Relaxed structures: P4/n SrBr2(001) on F-43m ZnTe(100)

1 cell of SrBr2(001) on 8 of ZnTe(100), with [010] along [001]; the film is strained by +4.9% and +4.9% in the plane and −3.8% along its normal. The learned potential PET-MAD placed the film on the substrate, for up to three pairs of terminations. DFT then relaxed up to 6 Å on each side of the interface, with the rest of the substrate held and the rest of the film rigid, and the same atoms of each slab alone.

The interface (60 Br, 30 Sr, 48 Te and 48 Zn atoms), relaxed in r2SCAN+rVV10:
186
Lattice="8.606 8.606 0 -8.606 8.606 0 0 0 51.2" pbc="T T F"
Zn -0.003 0.006 6.832
Zn -4.306 4.308 6.832
Zn 4.3 4.308 6.832
Zn -0.003 8.611 6.832
Te 0.002 2.439 6.88
Te 0.004 6.177 6.876
Te -4.301 6.742 6.88
Te 4.305 6.742 6.88
Te -4.299 10.48 6.876
Te 4.307 10.48 6.876
Te 0.002 11.045 6.88
Te 0.004 14.783 6.876
Zn -2.15 2.154 8.471
Zn -6.452 6.457 8.471
Zn -2.147 6.455 8.469
Zn 2.153 6.457 8.471
Zn -6.45 10.758 8.469
Zn -2.15 10.76 8.471
Zn 2.155 10.758 8.469
Zn -2.148 15.061 8.469
Te -2.165 4.304 10.007
Te 2.165 4.303 10.006
Te -6.468 8.607 10.007
Te -2.138 8.606 10.006
Te 2.138 8.607 10.007
Te 6.468 8.606 10.006
Te -2.165 12.911 10.007
Te 2.165 12.909 10.006
Zn 0 0 11.531
Zn -4.303 4.303 11.531
Zn 0 4.303 11.531
Zn 4.303 4.303 11.531
Zn -4.303 8.606 11.531
Zn 0 8.606 11.531
Zn 4.303 8.606 11.531
Zn 0 12.909 11.531
Te 0 2.151 13.053
Te -4.303 6.455 13.053
Te 0 6.455 13.053
Te 4.303 6.455 13.053
Te -4.303 10.758 13.053
Te 0 10.758 13.053
Te 4.303 10.758 13.053
Te 0 15.06 13.053
Zn -2.151 2.151 14.574
Zn 2.151 2.151 14.574
Zn -6.455 6.455 14.574
Zn -2.152 6.455 14.574
Zn 2.151 6.455 14.574
Zn 6.455 6.455 14.574
Zn -2.151 10.758 14.574
Zn 2.151 10.758 14.574
Te -2.151 4.303 16.095
Te 2.151 4.303 16.095
Te -6.455 8.606 16.095
Te -2.152 8.606 16.095
Te 2.152 8.606 16.095
Te 6.455 8.606 16.095
Te -2.152 12.909 16.095
Te 2.152 12.909 16.095
Zn 0 0 17.617
Zn -4.303 4.303 17.617
Zn 0 4.303 17.617
Zn 4.303 4.303 17.617
Zn -4.303 8.606 17.617
Zn 0 8.606 17.617
Zn 4.303 8.606 17.617
Zn 0 12.909 17.617
Te 0.013 2.168 19.129
Te -4.309 6.456 19.119
Te 0.043 6.462 19.108
Te 4.305 6.488 19.125
Te 4.319 10.729 19.143
Te -0.009 15.025 19.111
Te -4.354 10.751 19.175
Te 0.01 10.767 19.164
Zn -2.117 6.382 20.596
Zn -2.164 15.026 20.645
Zn 2.148 15.038 20.626
Zn -2.107 2.162 20.672
Zn 2.169 6.587 20.669
Zn 2.186 10.71 20.689
Zn -2.177 10.784 20.681
Zn 2.08 2.187 20.762
Te -2.434 4.297 22.144
Te -1.904 8.54 22.104
Te 2.324 4.485 22.205
Te -6.797 8.497 22.197
Te 6.765 8.55 22.197
Zn -0.032 12.89 22.208
Zn -4.354 8.943 22.343
Te -2.455 12.948 22.265
Te 2.412 12.857 22.288
Te 2.026 8.653 22.421
Zn -0.083 4.416 22.964
Zn 4.447 9.044 22.965
Br -4.385 10.579 24.103
Br -0.507 6.506 24.841
Br 5.003 10.537 24.939
Br 0.389 2.926 25
Br -4.466 5.688 25.388
Sr 8.407 8.54 25.386
Sr 2.454 5.935 25.494
Sr -2.997 8.412 25.485
Sr 2.268 11.629 25.67
Br 5.761 7.083 26.306
Br -0.816 10.547 26.379
Br 0.583 14.149 26.398
Sr -1.928 4.314 26.608
Br -4.462 12.399 26.709
Br 2.362 8.703 26.903
Br -6.057 8.796 26.904
Br -0.896 1.725 28.009
Br 0.718 5.399 28.056
Br -2.681 7.015 28.205
Br 4.132 11.928 28.207
Sr -1.872 13.152 28.212
Sr -5.81 6.214 28.682
Sr 2.247 2.786 28.826
Sr 5.072 8.829 28.837
Sr -0.149 8.76 28.912
Br 4.108 5.455 29.674
Br -2.789 10.463 29.672
Br 0.806 12.174 29.676
Br -0.907 15.774 29.678
Br -6.153 8.822 30.569
Br 2.454 8.822 30.57
Br 0.81 3.578 31.457
Br -4.505 5.455 31.462
Br -0.911 7.168 31.457
Br 5.814 10.463 31.467
Sr 2.634 6.152 32.308
Sr 8.394 8.636 32.312
Sr -3.483 9 32.309
Sr 2.28 11.489 32.311
Sr -1.847 4.516 32.985
Br 5.718 7.05 33.247
Br -0.803 10.583 33.242
Br -4.379 12.083 33.24
Br 0.684 14.163 33.245
Br -6.149 8.816 33.978
Br 2.458 8.82 33.978
Br -0.808 1.979 34.71
Br 0.687 5.557 34.708
Br -2.889 7.051 34.709
Br 4.224 12.085 34.713
Sr -1.846 13.119 34.966
Sr 2.279 2.881 35.642
Sr -5.976 6.149 35.648
Sr -0.212 8.637 35.643
Sr 5.124 8.997 35.649
Br 4.108 5.455 36.492
Br -2.789 10.463 36.49
Br 0.806 12.174 36.494
Br -0.907 15.774 36.496
Br -6.153 8.822 37.387
Br 2.454 8.822 37.388
Br 0.81 3.578 38.275
Br -4.505 5.455 38.28
Br -0.911 7.168 38.275
Br 5.814 10.463 38.285
Sr 2.533 6.189 39.026
Sr 2.394 11.444 39.022
Sr 8.349 8.647 39.198
Sr -3.428 8.985 39.199
Br -4.34 12.095 39.674
Br 0.652 14.146 39.679
Sr -1.843 4.516 39.859
Br 5.63 7.059 39.857
Br -0.707 10.565 39.864
Br 2.463 8.816 40.791
Br -6.151 8.81 41.033
Br 0.746 5.549 41.519
Br 4.171 12.086 41.516
Sr -1.841 13.12 41.479
Br -0.792 2.063 41.567
Br -2.903 6.961 41.572
Sr 2.554 3.098 42.063
Sr 2.378 14.52 42.064
Sr 4.931 8.434 42.571
Sr 0.014 9.206 42.579
Br -3.018 10.535 42.866
Br -0.688 15.718 42.866
Br 4.26 5.469 43.079
Br 0.655 12.164 43.079
Br 2.484 8.867 44.38

The strained slab of P4/n SrBr2(001) alone (60 Br and 30 Sr atoms), relaxed in r2SCAN+rVV10:
90
Lattice="8.606 8.606 0 -8.606 8.606 0 0 0 34.56" pbc="T T F"
Br -6.002 9.002 6.875
Br 0.693 3.704 8.134
Br -4.321 5.558 8.203
Br 5.651 10.567 8.375
Br -0.666 7.188 8.456
Sr 0.119 0.784 8.601
Sr -3.603 8.563 8.748
Sr 2.612 11.767 9.15
Sr 2.487 5.97 9.26
Br 5.615 6.938 9.704
Br -0.85 10.68 9.695
Br 0.745 14.135 9.743
Sr -1.816 4.591 9.775
Br -4.431 12.045 9.754
Br 2.468 8.894 10.223
Br -6.145 8.807 10.465
Br -0.67 2.007 11.361
Br -2.978 7.083 11.435
Sr -1.839 13.124 11.407
Br 0.678 5.564 11.587
Br 4.29 12.115 11.565
Sr -0.253 8.663 12.053
Sr 5.198 9.028 12.054
Sr -6.081 6.197 12.232
Sr 2.415 2.84 12.255
Br 4.114 5.461 12.979
Br -2.783 10.47 12.977
Br 0.812 12.18 12.98
Br -0.901 15.78 12.983
Br -6.146 8.828 13.874
Br 2.461 8.828 13.875
Br 0.817 3.584 14.761
Br -4.498 5.462 14.766
Br -0.905 7.175 14.761
Br 5.821 10.469 14.772
Sr 2.641 6.158 15.613
Sr 8.4 8.642 15.616
Sr -3.476 9.006 15.613
Sr 2.286 11.495 15.616
Sr -1.841 4.522 16.289
Br -0.797 10.589 16.547
Br -4.372 12.089 16.544
Br 0.69 14.169 16.549
Br 5.724 7.056 16.552
Br -6.143 8.822 17.283
Br 2.464 8.826 17.283
Br -0.802 1.985 18.015
Br 0.693 5.563 18.013
Br -2.882 7.057 18.014
Br 4.231 12.091 18.018
Sr -1.84 13.125 18.27
Sr 2.286 2.887 18.947
Sr -0.206 8.643 18.948
Sr -5.969 6.155 18.952
Sr 5.13 9.003 18.954
Br 4.114 5.461 19.797
Br -2.783 10.47 19.795
Br 0.812 12.18 19.798
Br -0.901 15.78 19.801
Br -6.146 8.828 20.692
Br 2.461 8.828 20.693
Br 0.817 3.584 21.579
Br -4.498 5.462 21.584
Br -0.905 7.175 21.579
Br 5.821 10.469 21.59
Sr 2.539 6.195 22.331
Sr 2.401 11.45 22.326
Sr 8.355 8.653 22.502
Sr -3.421 8.991 22.503
Br -4.333 12.101 22.978
Br 0.658 14.152 22.983
Sr -1.836 4.522 23.163
Br 5.636 7.065 23.161
Br -0.7 10.571 23.169
Br 2.47 8.822 24.096
Br -6.145 8.817 24.338
Br 0.753 5.555 24.823
Br 4.177 12.092 24.821
Sr -1.834 13.126 24.784
Br -0.785 2.069 24.872
Br -2.897 6.967 24.877
Sr 2.56 3.104 25.368
Sr 2.384 14.526 25.369
Sr 4.937 8.44 25.875
Sr 0.021 9.212 25.884
Br -3.012 10.541 26.171
Br -0.682 15.724 26.171
Br 4.267 5.475 26.383
Br 0.661 12.17 26.384
Br 2.49 8.873 27.685

The interface (60 Br, 30 Sr, 48 Te and 48 Zn atoms), relaxed in r2SCAN+rVV10:
186
Lattice="8.606 8.606 0 -8.606 8.606 0 0 0 53.76" pbc="T T F"
Te 0.006 6.438 6.719
Te -4.298 10.741 6.719
Te 4.309 10.741 6.719
Te 0.006 15.044 6.719
Zn -1.569 6.461 8.646
Zn -5.872 10.764 8.646
Zn 2.734 10.764 8.646
Zn -1.569 15.067 8.646
Zn 1.576 6.464 8.651
Zn -2.727 10.767 8.651
Zn 5.879 10.767 8.651
Zn 1.576 15.07 8.651
Te -2.152 4.312 10.042
Te 2.153 4.307 10.04
Te -6.455 8.615 10.042
Te -2.15 8.61 10.04
Te 2.151 8.615 10.042
Te 6.456 8.61 10.04
Te -2.152 12.918 10.042
Te 2.153 12.913 10.04
Zn 0 0.021 11.581
Zn -4.303 4.324 11.581
Zn 0.001 4.281 11.578
Zn 4.303 4.324 11.581
Zn -4.302 8.584 11.578
Zn 0 8.627 11.581
Zn 4.304 8.584 11.578
Zn 0.001 12.887 11.578
Te 0 2.151 13.092
Te -4.303 6.455 13.092
Te 0 6.455 13.092
Te 4.303 6.455 13.092
Te -4.303 10.758 13.092
Te 0 10.758 13.092
Te 4.303 10.758 13.092
Te 0 15.06 13.092
Zn -2.151 2.151 14.613
Zn 2.151 2.151 14.613
Zn -6.455 6.455 14.613
Zn -2.152 6.455 14.613
Zn 2.151 6.455 14.613
Zn 6.455 6.455 14.613
Zn -2.151 10.758 14.613
Zn 2.151 10.758 14.613
Te -2.151 4.303 16.135
Te 2.151 4.303 16.135
Te -6.455 8.606 16.135
Te -2.152 8.606 16.135
Te 2.152 8.606 16.135
Te 6.455 8.606 16.135
Te -2.152 12.909 16.135
Te 2.152 12.909 16.135
Zn 0 0 17.656
Zn -4.303 4.303 17.656
Zn 0 4.303 17.656
Zn 4.303 4.303 17.656
Zn -4.303 8.606 17.656
Zn 0 8.606 17.656
Zn 4.303 8.606 17.656
Zn 0 12.909 17.656
Te 0 2.151 19.177
Te -4.303 6.455 19.177
Te 0 6.455 19.177
Te 4.303 6.455 19.177
Te -4.303 10.758 19.177
Te 0 10.758 19.177
Te 4.303 10.758 19.177
Te 0 15.06 19.177
Zn -2.17 2.223 20.672
Zn 2.168 2.193 20.722
Zn 2.129 6.413 20.735
Zn -6.462 6.48 20.66
Zn -2.128 6.487 20.738
Zn -2.167 10.708 20.718
Zn 2.171 10.692 20.678
Zn -2.143 15.026 20.662
Te 6.491 8.622 22.075
Te 2.112 12.898 22.091
Te -6.327 8.617 22.179
Te -2.28 12.885 22.179
Te -2.157 4.33 22.296
Te 2.156 8.569 22.287
Te 2.168 4.298 22.369
Te -2.176 8.605 22.368
Zn 0.086 0.35 23.463
Zn -4.398 4.92 23.523
Zn 4.396 7.995 23.508
Zn -0.097 12.54 23.475
Zn 0.008 3.588 23.669
Zn -0.014 9.287 23.667
Zn 4.314 4.364 24.029
Zn -4.32 8.54 24.029
Br -4.325 10.755 25.246
Te 5.115 6.45 25.325
Te -0.33 1.823 25.429
Te -5.049 6.458 25.372
Te 0.385 11.048 25.415
Br -2.201 7.75 27.709
Br 2.498 5.146 27.775
Br -1.168 4.035 27.971
Br 1.46 8.886 27.961
Sr 1.546 2.263 28.317
Sr -4.011 5.179 28.376
Sr 4.305 7.757 28.386
Sr -1.289 10.639 28.373
Br -5.945 7.511 29.112
Br 7.733 8.953 29.091
Br 1.142 12.55 29.088
Br -2.389 13.99 29.096
Sr 0.143 6.459 29.38
Br -4.177 10.742 29.534
Br 4.446 10.768 29.474
Sr 0.135 15.048 30.845
Br 1.192 3.843 30.934
Br -0.923 9.032 30.941
Br -2.455 5.491 30.97
Br 2.737 7.427 30.973
Sr -1.565 2.345 31.433
Sr 1.844 10.567 31.437
Sr 4.329 4.732 31.517
Sr -4.09 8.158 31.55
Br 6.094 7.383 32.32
Br -7.527 9.096 32.324
Br -0.803 12.391 32.318
Br 2.793 14.102 32.321
Br 4.441 10.75 33.216
Br -4.166 10.75 33.215
Br -0.805 3.785 34.113
Br 2.797 5.506 34.102
Br -2.518 7.383 34.107
Br 1.075 9.096 34.102
Sr 1.774 1.958 34.957
Sr -4.34 4.811 34.956
Sr 4.621 8.079 34.953
Sr -1.496 10.928 34.954
Sr 0.14 6.443 35.63
Br -5.935 7.484 35.89
Br 7.704 8.978 35.892
Br 1.184 12.511 35.888
Br -2.392 14.011 35.885
Br -4.163 10.744 36.624
Br 4.444 10.748 36.624
Br 1.179 3.906 37.355
Br -2.395 5.407 37.359
Br 2.673 7.484 37.354
Br -0.902 8.979 37.355
Sr 0.141 15.047 37.611
Sr -1.495 2.319 38.294
Sr 4.266 4.809 38.288
Sr -3.989 8.077 38.293
Sr 1.775 10.565 38.289
Br 6.094 7.383 39.138
Br -7.527 9.096 39.142
Br -0.803 12.391 39.136
Br 2.793 14.102 39.139
Br 4.441 10.75 40.034
Br -4.166 10.75 40.033
Br -0.805 3.785 40.931
Br 2.797 5.506 40.92
Br -2.518 7.383 40.925
Br 1.075 9.096 40.92
Sr -4.225 4.766 41.667
Sr 4.52 8.117 41.671
Sr 1.73 1.969 41.843
Sr -1.441 10.913 41.844
Br -5.967 7.468 42.324
Br -2.353 14.022 42.319
Sr 0.144 6.444 42.504
Br 7.617 8.987 42.502
Br 1.28 12.493 42.51
Br 4.45 10.744 43.437
Br -4.164 10.738 43.679
Sr 0.146 15.048 44.125
Br 1.195 3.991 44.212
Br -2.448 5.407 44.162
Br 2.733 7.477 44.164
Br -0.916 8.889 44.218
Sr 4.541 5.026 44.709
Sr -4.242 7.842 44.71
Sr -1.688 1.756 45.216
Sr 2.001 11.134 45.225
Br -7.307 9.04 45.512
Br -1.032 12.463 45.512
Br 6.247 7.397 45.724
Br 2.642 14.092 45.725
Br 4.47 10.794 47.026
